Relaxed structures: P63/mmc Nd(0001) on Cmcm NaAlF4(010)

10 cells of Nd(0001) on 6 of NaAlF4(010), with [1-100] along [10-1]; the film is strained by −0.5% and −3.9% in the plane and +3.0% along its normal. The learned potential PET-MAD placed the film on the substrate, for up to three pairs of terminations. DFT then relaxed up to 6 Å on each side of the interface, with the rest of the substrate held and the rest of the film rigid, and the same atoms of each slab alone.

The strained slab of P63/mmc Nd(0001) alone (Nd40), relaxed in r2SCAN+rVV10:
40
Lattice="3.6063 5.2148 0 -14.4253 10.4296 0 0 0 22.4" pbc="T T F"
Nd 0.876 3.939 6.772
Nd -5.26 4.466 6.777
Nd -2.011 6.018 6.766
Nd -4.909 8.126 6.79
Nd -11.039 8.624 6.778
Nd -7.777 10.188 6.773
Nd -13.908 10.728 6.803
Nd -10.661 12.297 6.829
Nd -2.383 2.377 6.853
Nd -8.143 6.549 6.86
Nd 0.072 5.86 9.649
Nd -2.802 7.952 9.635
Nd -11.833 10.547 9.647
Nd -0.279 2.221 9.658
Nd -3.178 4.325 9.657
Nd -6.054 6.379 9.659
Nd -8.949 8.503 9.653
Nd -5.699 10.033 9.658
Nd -8.562 12.122 9.655
Nd -11.477 14.216 9.653
Nd -2.442 2.375 12.761
Nd 0.804 3.939 12.761
Nd -5.327 4.461 12.761
Nd -2.081 6.025 12.761
Nd -8.212 6.547 12.761
Nd -4.966 8.111 12.761
Nd -11.097 8.633 12.761
Nd -7.851 10.197 12.761
Nd -13.982 10.719 12.761
Nd -10.736 12.283 12.761
Nd -1.205 4.118 15.696
Nd 2.041 5.682 15.696
Nd -4.09 6.204 15.696
Nd -0.844 7.768 15.696
Nd -6.975 8.29 15.696
Nd -3.729 9.854 15.696
Nd -9.86 10.376 15.696
Nd -6.614 11.94 15.696
Nd -12.745 12.462 15.696
Nd -9.499 14.026 15.696
